Relaxed structures: amorphous SiO2/HfO2 with an oxide layer of 75% Ge and 25% W

Each slab has the added oxide between SiO2 below and HfO2 above. Learned potentials melted, quenched and relaxed it. DFT then relaxed only its middle, for up to 12 steps.

A slab (Ge6Hf24O114Si24W2), relaxed in r2SCAN:
170
Lattice="10.5 0 0 0 10.5 0 0 0 29" pbc="T T F"
O 6.755 5.609 5.017
O 3.919 6.022 5.008
O 9.316 6.219 5.025
O 10.026 8.776 5.024
O 8.464 3.611 5.192
O 1.366 6.71 5.19
O 8.96 0.891 5.406
Si 8.218 5.173 5.591
Si 10.4 7.28 5.592
O 2.693 2.35 5.704
Si 5.292 5.45 5.691
O 5.055 3.831 5.758
O 0.951 0.298 5.872
Si 9.948 10.167 5.874
Si 2.692 6.386 6.042
Si 8.991 2.382 6.111
O 4.995 1.237 6.399
Si 4.161 2.634 6.376
O 0.071 2.704 6.383
Si 1.38 1.749 6.47
O 3.12 7.67 6.936
O 5.299 9.043 7.01
O 2.547 5.173 7.135
O 5.401 6.365 7.058
O 8.339 5.241 7.21
O 10.437 7.407 7.223
O 9.418 9.768 7.372
Si 5.199 0.071 7.525
O 8.08 2.36 7.465
Si 4.609 7.704 7.593
O 3.86 3.095 7.898
O 1.715 1.569 8.033
O 6.625 0.3 8.232
Si 9.597 8.398 8.222
O 3.906 0.121 8.503
Si 3.162 4.442 8.463
O 8.208 7.57 8.491
Si 7.279 1.733 8.694
Si 8.342 5.941 8.651
O 6.185 2.877 9.051
Si 2.698 0.982 9.167
O 4.425 7.649 9.188
O 4.448 4.952 9.338
O 9.872 5.662 9.335
O 1.804 4.314 9.413
O 7.112 5.351 9.498
O 10.254 8.662 9.65
Si 5.904 4.296 9.781
O 8.28 1.484 9.915
O 1.975 6.714 9.992
O 1.737 10.438 9.952
Si 0.847 5.487 10.078
O 3.234 1.964 10.36
Si 3.453 7.278 10.436
O 3.17 8.643 11.218
Si 9.816 8.829 11.18
O 5.91 3.981 11.341
Si 2.106 9.786 11.368
Si 8.288 1.003 11.46
O 8.733 9.938 11.465
O 4.243 6.482 11.603
O 0.456 5.359 11.677
O 9.437 7.467 11.923
O 6.777 0.975 12.004
Si 3.017 1.864 11.995
O 0.678 9.292 11.997
O 9.368 1.928 12.209
O 2.75 0.311 12.399
O 1.668 2.649 12.403
O 4.376 2.234 12.764
Si 10.306 6.369 12.795
O 6.057 8.098 12.833
Si 5.899 4.175 12.932
O 6.868 5.529 13.182
Ge 0.235 2.125 13.306
W 5.035 6.808 13.299
Ge 5.859 1.462 13.411
O 4.593 4.883 13.522
O 0.936 7.169 13.659
O 6.618 3.017 13.776
O 9.291 5.87 13.927
O 0.411 0.606 14.108
O 3.762 7.474 14.326
Hf 0.274 9.177 14.257
O 10.412 3.363 14.417
O 5.781 0.368 14.673
Ge 7.751 5.697 14.751
O 6.372 6.746 15.307
O 9.252 8.889 15.367
Hf 2.146 6.755 15.558
O 1.523 8.788 15.631
O 3.396 5.05 15.764
O 8.206 4.553 15.934
O 4.378 2.314 16.019
Hf 10.086 3.936 16.27
O 0.661 5.664 16.259
O 1.768 2.888 16.619
Hf 5.317 0.377 16.689
O 3.738 9.77 16.669
W 3.456 3.615 16.793
O 6.687 9.299 16.861
Ge 6.345 7.562 16.998
Hf 9.007 8.69 17.326
O 9.8 2.143 17.354
O 2.511 7.213 17.404
O 6.88 1.913 17.513
O 7.95 7.057 17.491
Hf 2.089 9.3 17.622
O 4.844 3.905 18.12
O 5.069 7.305 18.071
O 0.222 8.058 18.104
Ge 8.462 1.437 18.247
O 10.392 4.395 18.311
O 2.434 4.322 18.41
O 8.831 10.287 18.434
O 1.724 0.612 18.487
O 4.677 0.98 18.487
Hf 1.077 6.153 18.664
Hf 1.21 2.527 18.786
Ge 6.44 3.108 18.955
O 7.414 4.578 19.027
O 2.781 9.06 19.49
O 8.018 2.295 19.71
O 2.674 6.232 19.919
Hf 4.268 7.665 19.922
Hf 3.592 0.469 19.958
Hf 9.153 4.265 19.985
Hf 3.832 4.382 20.009
O 2.774 2.451 20.059
O 10.495 2.713 20.324
O 5.375 2.863 20.347
O 10.391 5.904 20.303
O 5.16 5.895 20.443
O 5.066 9.491 20.43
O 4.003 0.759 22.054
O 9.253 0.764 22.051
O 4.007 4.26 22.054
O 9.256 4.265 22.053
O 4.009 7.765 22.057
O 9.26 7.757 22.054
O 1.278 0.759 22.247
O 1.282 4.26 22.249
O 6.532 4.261 22.248
O 1.287 7.759 22.248
O 6.534 7.758 22.25
O 6.528 0.76 22.25
Hf 0.164 2.51 22.535
Hf 5.414 2.511 22.538
Hf 0.166 6.01 22.538
Hf 5.418 6.009 22.538
Hf 0.167 9.508 22.534
Hf 5.415 9.508 22.539
Hf 2.749 0.758 23.636
Hf 7.999 0.76 23.636
Hf 2.749 4.257 23.638
Hf 8.001 4.26 23.637
Hf 2.753 7.758 23.639
Hf 8.003 7.759 23.638
O 4.041 2.509 24.006
O 9.291 2.512 24.004
O 4.044 6.007 24.007
O 9.295 6.009 24.009
O 4.044 9.51 24.012
O 9.293 9.512 24.002
O 1.6 2.507 24.064
O 6.851 2.511 24.065
O 1.603 6.01 24.067
O 6.854 6.009 24.067
O 1.602 9.508 24.063
O 6.853 9.508 24.064

A slab (Ge6Hf24O114Si24W2), relaxed in r2SCAN:
170
Lattice="10.5 0 0 0 10.5 0 0 0 30" pbc="T T F"
O 10.09 9.16 5.406
O 9.346 1.275 5.49
O 10.116 6.56 5.475
O 9.196 4.045 5.621
O 2.081 8.043 5.715
Si 0.441 7.893 5.987
O 7.469 5.895 6.156
Si 9.2 10.285 6.181
Si 9.087 5.543 6.266
O 4.703 9.292 6.305
O 7.614 9.796 6.278
Si 9.341 2.633 6.41
O 5.853 1.203 6.472
O 4.55 5.86 6.462
Si 3.198 8.731 6.787
Si 6.062 10.117 6.817
O 5.995 3.833 6.933
Si 6.083 5.442 6.929
O 0.166 2.857 7.313
Si 6.465 2.39 7.415
O 8.076 2.392 7.39
O 2.293 9.936 7.381
O 0.282 7.858 7.628
O 10.027 10.475 7.587
O 1.754 5.787 7.73
Si 3.392 6.002 7.663
O 9.614 5.577 7.843
O 3.493 7.612 7.94
Si 1.002 10.329 8.281
O 6.267 6.156 8.372
Si 0.398 6.431 8.439
O 6.15 9.936 8.434
O 3.85 4.76 8.633
O 1.461 1.271 8.862
O 6.029 2.026 8.933
Si 0.568 2.601 8.855
O 1.525 3.762 9.488
Si 6.362 0.578 9.588
O 0.851 9.375 9.585
O 9.717 2.52 9.722
Si 3.123 3.842 9.822
O 3.662 2.308 9.868
Si 6.614 6.085 9.914
O 0.43 6.769 10.003
O 7.881 0.59 10.137
O 7.058 4.531 10.201
O 7.703 7.077 10.626
Si 0.677 8.229 10.696
O 5.326 0.453 10.81
Si 8.911 1.653 10.804
O 5.462 6.502 11.037
Si 3.913 1.224 11.054
O 2.826 0.057 11.188
O 3.414 4.393 11.336
O 2.019 8.164 11.622
O 9.984 0.837 11.659
Si 7.216 3.987 11.729
O 9.97 8.685 11.698
O 8.128 2.681 11.779
O 5.787 3.691 12.374
W 6.83 6.832 12.402
Si 2.447 9.543 12.38
O 3.854 2.035 12.45
Si 4.188 3.618 12.563
O 7.83 5.255 12.605
Si 10.129 10.037 12.594
O 1.139 10.073 13.191
O 7.181 8.243 13.398
O 3.619 9.435 13.47
O 5.553 6.347 13.585
O 9.084 10.153 13.799
O 3.759 4.089 14.044
O 9.383 1.986 15.079
O 0.555 6.767 15.104
Si 3.766 9.225 15.075
Si 9.166 0.37 15.243
O 8.107 6.537 15.229
Hf 6.294 7.343 15.337
O 3.447 7.631 15.315
O 5.328 9.37 15.486
O 5.044 2.339 15.609
W 4.226 4.015 15.892
O 7.764 0.098 15.981
O 1.493 2.149 16.031
O 5.458 5.249 15.969
Ge 9.615 6.299 16.045
Ge 2.08 6.745 16.001
O 2.884 10.247 15.98
O 10.432 10.212 16.052
Ge 10.339 2.886 16.233
O 2.674 5.106 16.174
O 9.994 4.571 16.26
Ge 1.418 0.47 16.622
Hf 6.131 0.906 16.655
O 6.602 7.697 17.21
O 1.678 7.671 17.396
O 7.03 2.374 17.51
O 3.97 3.36 17.631
O 9.506 7.184 17.564
O 10.162 2.276 17.849
O 1.304 10.465 18.311
O 6.037 10.385 18.49
Hf 0.325 8.376 18.614
Hf 7.23 8.538 18.796
O 5.776 4.859 18.946
O 9.039 9.549 18.893
O 2.035 4.442 19.065
O 3.558 6.587 19.123
Hf 7.09 3.393 19.186
O 9.035 4.211 19.191
Hf 0.452 3.201 19.421
Ge 3.647 3.398 19.377
O 2.452 2.097 19.726
O 5.134 2.39 19.821
O 5.495 8.101 19.785
O 2.105 8.722 19.796
O 0.258 6.853 20.008
O 7.616 6.96 20.023
Ge 3.756 8.193 19.969
O 7.551 1.711 20.311
Hf 1.852 0.254 20.372
Hf 5.758 0.576 20.424
Hf 9.042 0.317 20.507
O 0.128 1.603 20.535
Hf 9.069 5.695 20.524
Hf 2.131 5.942 20.483
Hf 5.547 6.043 20.468
O 3.902 10.052 20.774
O 3.826 4.495 20.869
O 7.294 9.736 20.944
O 0.339 4.516 21.032
O 7.249 4.599 21.036
O 0.197 9.644 20.981
O 3.738 7.142 21.423
O 2.042 0.416 22.62
O 5.553 0.411 22.625
O 9.053 0.415 22.622
O 2.037 5.664 22.617
O 5.552 5.66 22.619
O 9.041 5.666 22.62
O 2.042 3.14 22.811
O 5.545 3.135 22.809
O 9.043 3.139 22.813
O 2.047 8.39 22.807
O 5.55 8.387 22.812
O 9.048 8.389 22.817
Hf 0.291 4.258 23.101
Hf 3.794 4.254 23.098
Hf 7.294 4.258 23.103
Hf 0.298 9.51 23.104
Hf 3.798 9.506 23.104
Hf 7.301 9.506 23.106
Hf 2.043 1.673 24.202
Hf 5.546 1.673 24.204
Hf 9.045 1.673 24.203
Hf 2.044 6.924 24.197
Hf 5.547 6.92 24.201
Hf 9.047 6.92 24.205
O 0.298 0.382 24.578
O 3.795 0.381 24.571
O 7.302 0.382 24.575
O 0.293 2.824 24.631
O 3.794 2.822 24.629
O 7.291 2.824 24.632
O 0.292 5.632 24.573
O 3.794 5.631 24.563
O 7.296 5.631 24.577
O 0.301 8.073 24.631
O 3.795 8.071 24.629
O 7.295 8.072 24.634

A slab (Ge6Hf24O114Si24W2), relaxed in r2SCAN:
170
Lattice="10.5 0 0 0 10.5 0 0 0 29" pbc="T T F"
O 8.869 8.301 5.019
O 10.175 5.834 5.141
O 0.759 0.532 5.277
O 0.396 3.266 5.322
O 6.502 7.397 5.267
O 6.655 10.052 5.27
O 6.299 2.237 5.406
O 8.28 4 5.421
O 0.887 8.255 5.581
Si 10.03 7.358 5.707
Si 7.415 8.677 5.664
Si 9.808 4.388 5.815
O 5.803 4.938 5.819
Si 6.811 3.659 6.013
Si 0.844 1.93 6.127
Si 6.358 0.833 6.251
Si 0.954 9.727 6.263
Si 6.037 6.415 6.462
O 2.39 1.992 6.69
O 2.43 9.941 6.931
O 4.859 0.7 6.967
O 7.738 0.859 7.149
O 4.779 7.23 7.104
O 10.222 1.77 7.327
O 9.678 7.114 7.271
O 7.6 8.695 7.306
O 10.159 9.803 7.285
Si 3.263 0.778 7.401
O 9.866 4.404 7.43
O 6.827 3.411 7.609
O 7.197 6.24 7.621
Si 9.21 0.554 7.796
Si 8.287 7.394 8.039
O 2.878 5.903 8.171
O 4.265 3.652 8.428
Si 3.914 7.117 8.447
Si 5.819 3.421 8.842
O 1.608 3.841 8.833
Si 0.002 4.066 8.854
O 3.168 0.975 9.005
Si 3.033 4.522 9.005
O 2.972 8.311 9.013
O 8.951 0.345 9.373
O 6.029 2.026 9.599
O 8.478 7.584 9.611
O 10.047 2.77 9.716
O 4.917 6.865 9.732
O 6.154 4.625 9.849
O 10.04 5.29 9.805
O 0.48 8.369 9.969
Si 2.053 8.487 10.345
O 3.562 4.823 10.533
Si 2.939 0.903 10.611
Si 5.049 5.529 10.637
Si 9.601 7.975 10.724
Si 8.698 0.298 10.972
O 2.386 9.933 10.974
O 1.776 1.959 11.087
Si 5.916 1.637 11.163
Si 0.227 2.467 11.172
O 7.152 0.599 11.389
O 4.376 1.129 11.367
Si 9.667 5.152 11.389
O 2.3 7.36 11.498
O 9.033 9.293 11.48
O 9.728 1.314 11.741
O 8.164 4.679 11.704
O 9.814 6.739 11.795
O 0.128 3.924 11.959
O 6.178 2.908 12.129
O 5.662 5.519 12.141
Si 6.79 4.362 12.498
O 6.147 8.633 12.503
Ge 2.004 7.58 13.21
O 0.814 8.88 13.405
O 3.591 8.067 13.768
O 8.539 8.315 14.011
W 6.804 8.833 14.047
O 7.128 4.352 14.078
O 1.534 6.26 14.227
O 6.664 0.058 14.529
Ge 10.104 8.924 14.65
O 9.241 5.586 14.721
O 8.825 2.266 15.046
O 1.818 1.372 15.203
O 4.276 5.642 15.253
Ge 4.128 7.382 15.269
O 5.849 7.868 15.266
O 9.648 10.463 15.29
W 8.377 4.138 15.49
Hf 0.411 5.852 15.855
O 10.422 7.903 16.026
Hf 0.086 1.68 16.134
O 3.907 2.98 16.117
O 10.233 3.827 16.111
Hf 7.524 0.959 16.186
O 6.928 2.989 16.241
Ge 2.878 1.627 16.567
Ge 3.687 4.647 16.55
O 3.245 8.072 16.551
O 7.855 5.144 16.96
O 2.143 5.293 17.096
O 7.782 9.446 17.118
O 1.052 10.265 17.339
O 3.717 0.336 17.365
O 9.134 1.09 17.531
O 6.133 1.232 17.581
O 1.579 2.406 17.591
O 4.886 4.764 17.848
O 10.335 6.025 17.776
Hf 9.926 9.272 17.925
Hf 2.622 9.123 18.127
Hf 6.532 3.399 18.21
O 5.733 7.594 18.377
Ge 7.104 8.621 18.534
O 8.483 3.462 18.643
O 8.512 7.614 18.826
O 0.914 8.129 18.773
Hf 8.747 5.506 18.963
Hf 1.449 6.174 19.124
O 3.204 7.228 19.127
Hf 4.993 0.777 19.263
Hf 4.845 6.149 19.348
Hf 8.76 1.558 19.542
O 3.613 2.15 19.46
Hf 1.808 2.835 19.579
O 6.698 5.075 19.657
O 6.669 9.87 19.705
O 9.741 10.13 19.662
O 6.61 2.149 19.773
O 2.892 4.698 19.766
O 3.516 9.88 19.755
O 10.467 2.264 19.942
O 10.466 4.897 19.878
O 1.501 0.805 21.433
O 5.005 0.8 21.433
O 8.509 0.804 21.437
O 1.505 6.056 21.445
O 5.007 6.051 21.442
O 8.512 6.053 21.441
O 1.508 3.529 21.641
O 5.004 3.524 21.631
O 8.51 3.527 21.636
O 1.509 8.776 21.633
O 5.01 8.774 21.627
O 8.513 8.776 21.631
Hf 3.258 4.643 21.929
Hf 6.757 4.642 21.922
Hf 10.259 4.645 21.93
Hf 3.259 9.891 21.913
Hf 6.761 9.891 21.916
Hf 10.26 9.895 21.919
Hf 1.506 2.053 23.023
Hf 5.005 2.053 23.018
Hf 8.507 2.056 23.023
Hf 1.51 7.309 23.028
Hf 5.011 7.307 23.023
Hf 8.512 7.307 23.024
O 3.255 0.76 23.384
O 6.756 0.76 23.389
O 10.257 0.763 23.394
O 6.754 3.202 23.446
O 3.259 6.014 23.399
O 6.762 6.011 23.394
O 10.259 6.015 23.403
O 3.262 8.456 23.447
O 6.761 8.454 23.445
O 3.259 3.202 23.456
O 10.256 3.204 23.456
O 10.261 8.459 23.451

A slab (Ge6Hf24O114Si24W2), relaxed in r2SCAN:
170
Lattice="10.5 0 0 0 10.5 0 0 0 29" pbc="T T F"
O 4.819 0.511 5.072
O 2.461 5.691 5.236
O 5.513 8.206 5.224
O 1.726 8.403 5.339
O 7.354 10.024 5.34
O 10.147 10.12 5.312
O 2.208 0.648 5.4
O 3.628 3.132 5.426
O 5.112 5.533 5.413
O 7.657 6.452 5.377
O 10.402 6.494 5.606
Si 3.611 1.467 5.749
Si 5.764 9.775 5.667
Si 3.704 4.766 5.839
Si 6.106 6.777 5.816
Si 1.202 9.896 5.819
Si 1.471 6.856 5.873
Si 8.765 9.824 6.157
Si 8.962 6.721 6.348
O 8.879 8.307 6.753
O 8.666 0.412 7.346
O 3.866 1.414 7.349
O 5.441 9.821 7.274
O 6.324 6.992 7.421
O 1.096 9.805 7.423
O 8.414 3.063 7.494
O 3.632 4.993 7.459
O 1.766 6.825 7.482
O 8.94 5.704 7.628
Si 7.987 1.631 8.143
Si 5.03 0.634 8.166
O 6.371 1.542 8.216
Si 3.048 6.274 8.304
Si 8.961 4.293 8.424
O 4.09 7.516 8.502
O 0.04 3.918 8.785
Si 5.678 7.242 8.836
O 0.729 1.443 8.885
Si 0.816 10.335 8.958
O 2.567 3.098 9.425
O 6.779 8.292 9.384
Si 0.977 2.867 9.568
O 7.844 4.387 9.619
O 4.578 0.528 9.695
O 8.448 1.551 9.699
O 2.964 5.6 9.772
O 9.961 9.943 9.804
O 5.834 6.066 9.933
O 5.08 3.722 9.999
O 1.96 9.844 9.993
Si 3.526 4.126 10.228
Si 6.415 4.615 10.365
Si 8.901 0.346 10.672
Si 6.772 8.618 10.949
O 7.777 9.813 11.141
Si 4.782 0.104 11.236
O 0.597 3.051 11.157
O 5.251 9.067 11.156
Si 1.995 9.863 11.635
O 0.946 5.847 11.661
O 3.143 4.032 11.829
O 6.664 4.405 11.932
O 3.415 10.492 12.039
O 9.203 1.023 12.111
O 5.764 1.105 12.104
Ge 1.431 4.246 12.118
O 7.055 7.483 12.091
O 1.68 8.357 12.12
O 1.061 0.433 12.366
Si 0.995 7.043 12.758
Si 10.242 0.583 13.283
O 4.511 7.128 13.352
O 10.056 7.176 13.412
Si 6.969 4.293 13.512
O 8.567 3.977 13.649
O 5.91 9.403 13.581
Ge 6.04 0.658 13.789
O 0.959 4.14 13.824
W 6.296 7.595 13.803
O 2.055 6.571 13.972
O 6.668 5.767 14.13
O 10.034 9.745 14.093
O 6.098 3.198 14.302
O 10.306 1.763 14.406
Ge 9.933 3.427 14.52
Ge 3.419 7.639 14.637
O 7.53 0.738 14.724
O 7.681 8.051 14.844
O 4.742 1.008 14.904
O 2.886 9.248 14.89
Hf 9.631 8.121 15.128
O 5.092 8.041 15.601
O 3.219 3.9 15.711
Hf 1.725 5.21 15.683
Hf 4.862 2.903 15.94
O 0.384 6.783 16.039
O 10.247 4.176 16.058
O 3.26 6.586 16.169
Ge 7.7 0.294 16.437
Hf 4.057 10.071 16.382
O 9.074 9.689 16.624
O 8.772 7.287 17.013
O 6.246 10.035 17.145
O 4.263 1.475 17.243
O 6.304 6.293 17.216
Ge 4.727 7.013 17.163
O 7.952 1.775 17.26
O 2.437 10.185 17.417
O 5.78 3.392 17.641
Hf 9.832 5.652 17.644
O 1.379 5.252 17.753
O 4.369 8.56 18.046
W 9.332 8.574 18.336
O 8.227 4.694 18.476
O 0.386 9.297 18.576
O 4.334 5.906 18.677
O 9.895 2.497 18.93
Hf 7.956 2.66 19.03
O 3.115 3.288 19.033
Hf 4.801 2.226 19.061
Hf 6.446 5.681 19.096
O 8.067 9.517 19.107
O 9.722 6.997 19.216
Hf 5.957 9.549 19.178
Hf 2.448 9.512 19.257
Hf 1.286 2.476 19.439
Hf 2.487 5.645 19.435
O 4.231 0.149 19.535
O 6.553 1.067 19.672
O 2.006 7.54 19.698
O 6.312 7.601 19.859
O 1.412 0.603 19.997
O 6.233 3.849 19.984
O 1.021 4.332 20.075
O 2.552 2.361 21.587
O 7.804 2.361 21.605
O 2.547 5.859 21.587
O 7.8 5.865 21.605
O 2.553 9.374 21.588
O 7.808 9.371 21.606
O 0.022 2.361 21.792
O 5.279 2.363 21.798
O 0.019 5.86 21.788
O 5.274 5.865 21.791
O 0.025 9.363 21.793
O 5.28 9.366 21.797
Hf 1.14 0.613 22.074
Hf 6.394 0.614 22.091
Hf 1.136 4.111 22.071
Hf 6.39 4.114 22.087
Hf 1.134 7.612 22.07
Hf 6.389 7.614 22.088
Hf 3.799 2.362 23.178
Hf 9.056 2.359 23.188
Hf 3.798 5.862 23.176
Hf 9.054 5.859 23.187
Hf 3.802 9.366 23.176
Hf 9.059 9.361 23.188
O 2.508 0.618 23.549
O 2.505 4.114 23.544
O 2.505 7.615 23.539
O 4.948 0.613 23.61
O 7.763 0.613 23.567
O 10.206 0.61 23.608
O 4.945 4.116 23.605
O 7.758 4.112 23.561
O 10.201 4.11 23.606
O 4.944 7.613 23.607
O 7.759 7.614 23.562
O 10.202 7.607 23.604

A slab (Ge6Hf24O114Si24W2), relaxed in r2SCAN:
170
Lattice="10.5 0 0 0 10.5 0 0 0 30" pbc="T T F"
O 3.032 5.545 5.488
O 1.016 7.548 5.523
O 3.666 2.724 5.565
O 10.329 9.98 5.713
O 8.821 7.913 5.789
O 4.324 0.111 5.949
O 6.169 8.656 5.913
O 1.853 0.997 6.096
O 9.912 2.078 6.209
O 6.963 6.157 6.153
Si 2.386 6.914 6.17
O 3.54 8.05 6.151
Si 10.304 8.427 6.191
Si 3.625 4.202 6.255
Si 3.38 1.358 6.417
Si 0.332 0.782 6.532
Si 7.364 7.682 6.457
Si 4.714 9.126 6.494
O 7.902 3.769 6.641
O 5.187 4.408 6.622
O 10.488 4.592 6.933
Si 6.7 4.818 6.999
Si 9.413 3.357 7.077
O 2.556 3.998 7.478
O 1.871 6.428 7.654
O 10.494 8.426 7.822
Si 1.29 4.928 7.89
O 3.558 1.579 8.024
O 0.295 0.471 8.135
O 7.48 7.823 8.056
O 4.841 9.188 8.096
O 9.469 2.91 8.638
O 6.757 5.049 8.61
Si 10.331 9.633 8.911
O 4.723 3.605 9.238
O 8.761 9.816 9.246
Si 4.134 2.08 9.395
O 0.917 4.551 9.403
Si 7.755 8.569 9.448
Si 5.051 9.745 9.612
O 5.184 0.871 9.765
Si 10.062 3.793 9.895
Si 6.054 4.315 9.868
O 6.424 9.111 10.13
O 0.682 9.299 10.233
O 9.05 4.991 10.274
O 8.446 7.528 10.427
O 2.913 2 10.452
O 3.916 9.194 10.625
O 6.767 3.068 10.668
O 5.899 5.446 11.04
O 10.374 2.993 11.248
Si 9.076 6.299 11.217
O 0.069 6.761 11.638
Ge 0.558 8.434 11.751
Si 3.196 1.86 12.037
Si 6.225 2.679 12.167
Si 3.477 9.277 12.187
O 4.609 2.601 12.26
O 2.148 8.404 12.405
Si 6.61 5.442 12.524
O 8.142 5.961 12.486
O 3.261 0.339 12.556
O 6.85 1.329 12.737
Si 0.386 2.691 12.749
O 1.993 2.572 12.81
O 9.97 9.253 12.81
O 7.219 8.926 12.876
O 6.591 3.946 13.116
O 10.129 1.353 13.191
O 4.526 8.702 13.261
O 5.815 6.436 13.513
O 0.109 3.877 13.839
Si 10.028 10.413 13.941
W 6.211 8.193 14.023
Hf 6.995 0.865 14.613
O 8.677 10.405 14.835
O 0.758 10.235 14.935
Si 0.618 4.151 15.341
O 7.423 7.755 15.326
O 5.798 9.704 15.256
O 7.558 2.562 15.454
O 5.186 1.618 15.638
O 0.551 5.726 15.66
O 2.175 3.634 15.76
O 5.5 4.594 16.194
Ge 6.114 2.986 16.352
O 2.568 1.032 16.506
O 10.475 3.185 16.491
O 2.889 8.992 16.488
Hf 4.297 10.383 16.521
O 10.373 8.164 16.751
Hf 1.138 9.806 16.808
W 1.758 2.547 17.234
Ge 0.25 6.48 17.21
Hf 8.156 7.766 17.245
O 3.861 6.663 17.291
Ge 5.271 5.696 17.544
O 0.529 1.192 17.836
O 9.161 6.111 17.803
O 6.587 6.795 17.759
O 6.17 2.397 17.965
O 3.358 2.786 18.189
O 4.701 10.061 18.349
O 1.465 6.233 18.424
O 8.343 9.196 18.568
O 1.069 3.542 18.795
Hf 3.051 7.623 18.817
O 1.587 9.101 18.76
O 8.279 3.755 19.014
O 5.151 4.836 19.084
Hf 9.839 2.432 19.298
Ge 6.789 2.664 19.572
O 7.996 1.366 19.743
O 4.866 7.805 19.754
Ge 3.696 2.362 19.887
O 2.878 0.871 20.212
O 5.297 1.654 20.176
Hf 1.348 5.055 20.338
Hf 4.843 9.883 20.348
O 10.294 0.83 20.358
O 2.976 6.263 20.39
Hf 8.535 9.974 20.378
Hf 8.489 5.202 20.509
O 10.227 6.108 20.532
Hf 1.33 10.041 20.528
Hf 5.124 5.994 20.703
O 7.017 6.464 20.738
O 3.083 3.626 20.905
O 10.142 3.574 20.926
O 6.683 9.379 20.947
O 6.729 3.746 20.982
O 10.168 8.907 20.989
O 3.092 8.971 20.971
O 1.412 4.91 22.605
O 4.922 4.909 22.601
O 8.418 4.908 22.605
O 1.416 10.162 22.605
O 4.923 10.164 22.599
O 8.426 10.158 22.608
O 1.416 2.385 22.793
O 4.919 2.388 22.794
O 8.417 2.381 22.794
O 1.421 7.637 22.796
O 4.925 7.639 22.784
O 8.427 7.634 22.796
Hf 3.167 3.505 23.086
Hf 6.67 3.506 23.088
Hf 10.166 3.504 23.086
Hf 3.174 8.757 23.082
Hf 6.677 8.757 23.083
Hf 10.173 8.757 23.094
Hf 1.419 0.921 24.185
Hf 4.921 0.922 24.183
Hf 8.419 0.92 24.189
Hf 1.417 6.171 24.185
Hf 4.92 6.174 24.178
Hf 8.419 6.169 24.186
O 3.168 2.074 24.613
O 6.668 2.074 24.618
O 10.167 2.072 24.614
O 3.168 4.885 24.551
O 6.671 4.883 24.557
O 10.168 4.88 24.557
O 3.174 7.324 24.608
O 6.668 7.325 24.608
O 10.17 7.322 24.621
O 3.175 10.133 24.55
O 6.671 10.133 24.552
O 10.174 10.132 24.565
